Relaxed structures: GeI2 on ZrS3

In the stack, the two sheets are strained by up to about 3% to share a cell.

The stack (Ge11I22S54Zr18), relaxed in r2SCAN+rVV10:
105
Lattice="11.0458 0 0 0.4044 15.3485 0 0 0 26.9454" pbc="T T F"
S 2.847 2.243 7.011
S 6.528 2.243 7.011
S 10.21 2.243 7.011
S 2.851 4.305 7.017
S 6.532 4.306 7.017
S 10.214 4.305 7.017
S 2.978 7.366 7.013
S 6.66 7.366 7.013
S 10.342 7.366 7.013
S 2.985 9.429 7.021
S 6.667 9.429 7.021
S 10.349 9.429 7.021
S 3.114 12.476 7.013
S 6.797 12.477 7.013
S 10.478 12.477 7.013
S 3.123 14.538 7.02
S 6.806 14.538 7.02
S 10.487 14.538 7.02
Zr 1.006 3.27 8.571
Zr 4.688 3.271 8.572
Zr 8.37 3.272 8.571
Zr 1.142 8.391 8.576
Zr 4.823 8.392 8.575
Zr 8.505 8.391 8.575
Zr 1.277 13.505 8.574
Zr 4.959 13.505 8.575
Zr 8.641 13.506 8.576
S 0.939 0.71 9.483
S 4.621 0.711 9.483
S 8.302 0.716 9.483
S 1.077 5.829 9.486
S 4.759 5.834 9.485
S 8.442 5.835 9.486
S 1.207 10.947 9.489
S 4.889 10.947 9.488
S 8.572 10.948 9.489
S 2.848 3.27 10.427
S 6.532 3.274 10.427
S 10.212 3.272 10.428
S 2.985 8.387 10.435
S 6.666 8.391 10.435
S 10.347 8.389 10.435
S 3.117 13.501 10.435
S 6.799 13.505 10.434
S 10.483 13.503 10.433
Zr 2.778 0.705 11.34
Zr 6.458 0.719 11.34
Zr 10.139 0.713 11.339
Zr 2.921 5.825 11.344
Zr 6.603 5.839 11.342
Zr 10.287 5.832 11.344
Zr 3.046 10.941 11.347
Zr 6.731 10.95 11.348
Zr 10.411 10.946 11.35
S 8.305 1.729 12.929
S 0.94 1.75 12.866
S 4.614 1.751 12.88
S 1.074 4.805 12.927
S 4.767 4.786 12.874
S 8.441 4.789 12.87
S 4.759 6.848 12.924
S 1.093 6.868 12.882
S 8.454 6.85 12.919
S 1.202 9.91 12.911
S 4.898 9.914 12.905
S 8.568 9.912 12.908
S 1.208 11.972 12.913
S 4.878 11.976 12.901
S 8.575 11.973 12.921
S 1.33 15.037 12.914
S 5.023 15.037 12.913
S 8.692 15.017 12.865
I 11.149 6.682 16.449
I 7.173 8.087 16.426
I 3.203 9.475 16.422
I 10.278 10.873 16.427
I 6.304 12.269 16.429
I 2.328 13.662 16.431
I 5.002 1.102 16.469
I 1.016 2.513 16.458
I 8.071 3.89 16.458
I 4.081 5.297 16.457
I 9.395 15.064 16.455
Ge 0.317 0.178 18.198
Ge 7.372 1.555 18.202
Ge 3.4 2.966 18.204
Ge 10.463 4.349 18.2
Ge 6.479 5.759 18.195
Ge 2.509 7.147 18.198
Ge 9.568 8.54 18.188
Ge 5.586 9.942 18.189
Ge 1.618 11.322 18.187
Ge 8.67 12.736 18.196
Ge 4.679 14.113 18.194
I 8.857 6.21 19.948
I 4.877 7.607 19.95
I 0.897 9.002 19.948
I 7.965 10.396 19.945
I 11.058 13.186 19.945
I 2.697 0.626 19.952
I 9.76 2.017 19.954
I 5.777 3.42 19.951
I 1.798 4.816 19.952
I 3.987 11.786 19.952
I 7.077 14.575 19.953
